Relaxed structures: P-3m1 SrMg2N2(0001) on Fd-3m Ge(111)

9 cells of SrMg2N2(0001) on 7 of Ge(111), with [2-1-10] along [2-31]; the film is strained by −2.1% and −2.1% in the plane and +1.3% along its normal. The learned potential PET-MAD placed the film on the substrate, for up to three pairs of terminations. DFT then relaxed up to 6 Å on each side of the interface, with the rest of the substrate held and the rest of the film rigid, and the same atoms of each slab alone.

The interface (98 Ge, 7 H, 54 Mg, 54 N and 27 Sr atoms), relaxed in r2SCAN+rVV10:
240
Lattice="-2.0004 10.3944 0 -8.0016 -6.9296 0 0 0 56" pbc="T T F"
H -7.991 -2.309 6.879
H -3.99 -2.309 6.879
H -5.991 1.156 6.879
H -1.99 1.156 6.879
H -7.991 4.621 6.879
H -3.99 4.621 6.879
H -1.99 8.085 6.879
Ge -7.993 -2.308 8.421
Ge -3.992 -2.308 8.421
Ge -5.992 1.157 8.421
Ge -1.992 1.157 8.421
Ge -7.993 4.622 8.421
Ge -3.992 4.622 8.421
Ge -1.992 8.086 8.421
Ge -7.994 -4.618 9.2
Ge -5.993 -1.153 9.2
Ge -1.992 -1.153 9.2
Ge -7.994 2.312 9.2
Ge -3.993 2.312 9.2
Ge -5.993 5.776 9.2
Ge -1.992 5.776 9.2
Ge -7.994 -4.619 11.645
Ge -5.994 -1.154 11.645
Ge -1.993 -1.154 11.645
Ge -7.994 2.31 11.645
Ge -3.993 2.31 11.645
Ge -5.994 5.775 11.645
Ge -1.993 5.775 11.645
Ge -5.994 -3.464 12.467
Ge -7.995 0 12.467
Ge -3.994 0 12.467
Ge -9.995 3.465 12.467
Ge -5.994 3.465 12.467
Ge -1.994 3.465 12.467
Ge -3.994 6.93 12.467
Ge -6.001 -3.465 14.916
Ge -8.002 0 14.916
Ge -4.001 0 14.916
Ge 0 0 14.916
Ge -6.001 3.465 14.916
Ge -2 3.465 14.916
Ge -4.001 6.93 14.916
Ge -8.002 -2.31 15.733
Ge -4.001 -2.31 15.733
Ge -6.001 1.155 15.733
Ge -2 1.155 15.733
Ge -8.002 4.62 15.733
Ge -4.001 4.62 15.733
Ge -2 8.084 15.733
Ge -8.002 -2.31 18.183
Ge -4.001 -2.31 18.183
Ge -6.001 1.155 18.183
Ge -2 1.155 18.183
Ge -8.002 4.62 18.183
Ge -4.001 4.62 18.183
Ge -2 8.084 18.183
Ge -8.002 -4.62 18.999
Ge -6.001 -1.155 18.999
Ge -2 -1.155 18.999
Ge -8.002 2.31 18.999
Ge -4.001 2.31 18.999
Ge -6.001 5.775 18.999
Ge -2 5.775 18.999
Ge -8.002 -4.62 21.449
Ge -6.001 -1.155 21.449
Ge -2 -1.155 21.449
Ge -8.002 2.31 21.449
Ge -4.001 2.31 21.449
Ge -6.001 5.775 21.449
Ge -2 5.775 21.449
Ge -6.001 -3.465 22.266
Ge -8.002 0 22.266
Ge -4.001 0 22.266
Ge 0 0 22.266
Ge -6.001 3.465 22.266
Ge -2 3.465 22.266
Ge -4.001 6.93 22.266
Ge -6.005 -3.488 24.731
Ge -7.998 -0.004 24.729
Ge -4.017 0.012 24.729
Ge -6.007 3.467 24.727
Ge -2.001 3.464 24.725
Ge -3.985 6.937 24.727
Ge -2.004 10.385 24.732
Ge -7.998 -2.318 25.533
Ge -4.003 -2.31 25.494
Ge -2.006 1.155 25.531
Ge -4 4.622 25.523
Ge -6.015 1.166 25.567
Ge -8.006 4.601 25.574
Ge -1.988 8.083 25.572
Ge -7.996 -2.338 28.002
Ge -3.988 -2.312 27.951
Ge -5.995 1.147 28.037
Ge -2.005 1.155 28.003
Ge -3.982 4.616 27.994
Ge -1.978 8.055 28.044
Ge -8.012 4.596 28.051
Ge -5.994 -1.185 28.784
Ge -2.008 -1.155 28.775
Ge -5.984 5.779 28.762
Ge -8.02 -4.639 28.893
Ge -4.001 2.327 28.878
Ge -1.976 5.745 28.891
Ge -8.003 2.298 29.047
N -8.008 2.293 30.924
Mg -7.453 -6.385 31.235
Mg -8.773 0.189 31.237
Mg -5.804 2.69 31.233
Mg -8.034 -3.116 31.397
Mg -5.355 -0.806 31.42
Mg -2.688 1.558 31.396
Mg -3.307 4.985 31.396
Mg -6.654 6.151 31.417
Mg -4.021 8.474 31.42
N -7.385 -1.158 32.138
N -1.313 0.015 32.133
N -2.01 3.45 32.145
N -5.332 4.568 32.126
N -6.642 -4.65 32.169
N -4.01 -2.323 32.175
N -4.708 1.122 32.169
N -2.679 6.953 32.174
Sr -6.021 -2.712 33.81
Sr -3.343 -0.388 33.809
Sr -0.68 1.918 33.83
Sr -4.004 3.067 33.83
Sr -1.347 5.371 33.832
Sr -4.669 6.526 33.809
Sr -6.64 0.701 33.861
Sr -7.315 4.283 33.861
Sr -2.077 8.836 33.863
N -5.357 -0.769 35.633
N -8.675 0.383 35.627
N -6.022 2.681 35.625
N -9.338 3.83 35.625
N -6.683 6.13 35.632
N -3.994 8.462 35.633
N -8.013 -3.093 35.665
N -2.677 1.529 35.664
N -3.343 4.991 35.665
Mg -6.686 -4.627 36.2
Mg -4.011 -2.322 36.177
Mg -7.351 -1.176 36.203
Mg -1.348 -0.002 36.202
Mg -4.669 1.147 36.2
Mg -8.011 2.298 36.198
Mg -2.01 3.452 36.206
Mg -5.334 4.606 36.203
Mg -2.678 6.908 36.201
Mg -8.012 -3.092 37.892
Mg -5.344 -0.782 37.892
Mg -8.678 0.373 37.892
Mg -2.677 1.528 37.892
Mg -6.011 2.683 37.892
Mg -9.345 3.838 37.892
Mg -3.344 4.993 37.892
Mg -6.678 6.147 37.892
Mg -4.011 8.457 37.892
N -6.678 -4.632 38.458
N -4.011 -2.322 38.458
N -7.345 -1.167 38.458
N -1.344 -0.012 38.458
N -4.678 1.143 38.458
N -8.012 2.298 38.458
N -2.01 3.453 38.458
N -5.344 4.608 38.458
N -2.677 6.917 38.458
Sr -6.011 -2.707 40.255
Sr -3.344 -0.397 40.255
Sr -6.678 0.758 40.255
Sr -0.677 1.913 40.255
Sr -4.011 3.068 40.255
Sr -7.345 4.223 40.255
Sr -1.344 5.378 40.255
Sr -4.678 6.533 40.255
Sr -2.01 8.843 40.255
N -8.012 -3.092 42.055
N -5.345 -0.782 42.055
N -8.679 0.373 42.055
N -2.677 1.528 42.055
N -6.011 2.683 42.055
N -9.345 3.838 42.055
N -3.344 4.993 42.055
N -6.678 6.148 42.055
N -4.011 8.458 42.055
Mg -6.678 -4.631 42.62
Mg -4.011 -2.321 42.62
Mg -7.345 -1.166 42.62
Mg -1.343 -0.011 42.62
Mg -4.677 1.144 42.62
Mg -8.011 2.298 42.62
Mg -2.01 3.453 42.62
Mg -5.344 4.608 42.62
Mg -2.677 6.918 42.62
Mg -8.012 -3.092 44.309
Mg -5.344 -0.782 44.309
Mg -8.678 0.373 44.309
Mg -2.677 1.528 44.309
Mg -6.011 2.683 44.309
Mg -9.345 3.838 44.309
Mg -3.344 4.993 44.309
Mg -6.678 6.147 44.309
Mg -4.011 8.457 44.309
N -6.676 -4.632 44.86
N -4.009 -2.322 44.86
N -7.343 -1.167 44.86
N -1.342 -0.012 44.86
N -4.676 1.143 44.86
N -8.01 2.297 44.86
N -2.009 3.452 44.86
N -5.343 4.607 44.86
N -2.676 6.917 44.86
Sr -6.001 -2.701 46.673
Sr -3.334 -0.391 46.673
Sr -6.668 0.764 46.673
Sr -0.667 1.919 46.673
Sr -4.001 3.074 46.673
Sr -7.335 4.229 46.673
Sr -1.333 5.384 46.673
Sr -4.668 6.539 46.673
Sr -2 8.849 46.673
N -8.01 -3.093 48.455
N -5.343 -0.783 48.455
N -8.677 0.372 48.455
N -2.675 1.527 48.455
N -6.01 2.682 48.455
N -9.344 3.837 48.455
N -3.342 4.992 48.455
N -6.676 6.147 48.455
N -4.009 8.456 48.455
Mg -6.676 -4.631 49.054
Mg -4.009 -2.322 49.054
Mg -7.343 -1.167 49.054
Mg -1.342 -0.012 49.054
Mg -4.676 1.143 49.054
Mg -8.01 2.298 49.054
Mg -2.009 3.453 49.054
Mg -5.343 4.608 49.054
Mg -2.675 6.918 49.054

The strained slab of P-3m1 SrMg2N2(0001) alone (54 Mg, 54 N and 27 Sr atoms), relaxed in r2SCAN+rVV10:
135
Lattice="-2.0004 10.3944 0 -8.0016 -6.9296 0 0 0 30.72" pbc="T T F"
Mg -8.014 -3.096 6.571
Mg -5.347 -0.786 6.571
Mg -8.681 0.369 6.571
Mg -2.679 1.524 6.571
Mg -6.014 2.679 6.571
Mg -9.348 3.834 6.572
Mg -3.346 4.989 6.571
Mg -6.68 6.144 6.571
Mg -4.013 8.454 6.571
N -6.68 -4.635 7.174
N -4.013 -2.326 7.173
N -7.347 -1.171 7.173
N -1.346 -0.016 7.174
N -4.68 1.139 7.174
N -8.014 2.294 7.174
N -2.013 3.449 7.173
N -5.347 4.604 7.173
N -2.68 6.914 7.173
Sr -6.013 -2.709 8.947
Sr -3.345 -0.399 8.948
Sr -6.679 0.756 8.948
Sr -0.678 1.911 8.948
Sr -4.012 3.065 8.947
Sr -7.346 4.221 8.947
Sr -1.345 5.376 8.947
Sr -4.679 6.53 8.947
Sr -2.012 8.84 8.948
N -8.013 -3.093 10.741
N -5.346 -0.783 10.741
N -8.68 0.372 10.741
N -2.679 1.527 10.741
N -6.013 2.681 10.741
N -9.347 3.837 10.741
N -3.345 4.991 10.741
N -6.679 6.146 10.741
N -4.012 8.456 10.741
Mg -6.679 -4.633 11.309
Mg -4.012 -2.323 11.309
Mg -7.346 -1.168 11.309
Mg -1.345 -0.013 11.309
Mg -4.679 1.142 11.309
Mg -8.013 2.297 11.309
Mg -2.012 3.452 11.309
Mg -5.346 4.607 11.309
Mg -2.679 6.916 11.309
Mg -8.013 -3.093 12.996
Mg -5.345 -0.783 12.996
Mg -8.68 0.372 12.996
Mg -2.678 1.527 12.996
Mg -6.012 2.682 12.996
Mg -9.346 3.837 12.996
Mg -3.345 4.992 12.996
Mg -6.679 6.147 12.996
Mg -4.012 8.457 12.996
N -6.679 -4.633 13.562
N -4.012 -2.323 13.562
N -7.346 -1.168 13.562
N -1.345 -0.013 13.562
N -4.679 1.142 13.562
N -8.013 2.297 13.562
N -2.012 3.452 13.562
N -5.346 4.607 13.562
N -2.678 6.917 13.562
Sr -6.012 -2.707 15.359
Sr -3.345 -0.397 15.359
Sr -6.679 0.758 15.359
Sr -0.678 1.912 15.359
Sr -4.012 3.067 15.359
Sr -7.346 4.222 15.359
Sr -1.345 5.377 15.359
Sr -4.679 6.532 15.359
Sr -2.012 8.842 15.359
N -8.013 -3.092 17.159
N -5.346 -0.782 17.159
N -8.68 0.373 17.159
N -2.679 1.528 17.159
N -6.013 2.682 17.159
N -9.347 3.837 17.159
N -3.345 4.992 17.159
N -6.679 6.147 17.159
N -4.012 8.457 17.159
Mg -6.679 -4.632 17.724
Mg -4.012 -2.322 17.724
Mg -7.346 -1.167 17.724
Mg -1.345 -0.012 17.724
Mg -4.678 1.143 17.724
Mg -8.012 2.298 17.724
Mg -2.011 3.453 17.724
Mg -5.345 4.608 17.724
Mg -2.678 6.917 17.724
Mg -8.013 -3.093 19.414
Mg -5.345 -0.783 19.414
Mg -8.68 0.372 19.414
Mg -2.678 1.527 19.414
Mg -6.012 2.682 19.414
Mg -9.346 3.837 19.414
Mg -3.345 4.992 19.414
Mg -6.679 6.147 19.414
Mg -4.012 8.457 19.414
N -6.678 -4.633 19.964
N -4.01 -2.323 19.964
N -7.344 -1.168 19.964
N -1.343 -0.013 19.964
N -4.677 1.142 19.964
N -8.011 2.297 19.964
N -2.01 3.452 19.964
N -5.344 4.607 19.964
N -2.677 6.917 19.964
Sr -6.002 -2.701 21.777
Sr -3.335 -0.391 21.777
Sr -6.669 0.763 21.777
Sr -0.668 1.918 21.777
Sr -4.002 3.073 21.777
Sr -7.336 4.228 21.777
Sr -1.335 5.383 21.777
Sr -4.669 6.538 21.777
Sr -2.001 8.848 21.777
N -8.011 -3.094 23.559
N -5.344 -0.784 23.559
N -8.678 0.371 23.559
N -2.677 1.526 23.559
N -6.011 2.681 23.559
N -9.345 3.836 23.559
N -3.343 4.991 23.559
N -6.677 6.146 23.559
N -4.01 8.456 23.559
Mg -6.677 -4.632 24.159
Mg -4.01 -2.322 24.159
Mg -7.344 -1.167 24.159
Mg -1.343 -0.012 24.159
Mg -4.677 1.143 24.159
Mg -8.011 2.298 24.159
Mg -2.01 3.452 24.159
Mg -5.344 4.607 24.159
Mg -2.676 6.917 24.159
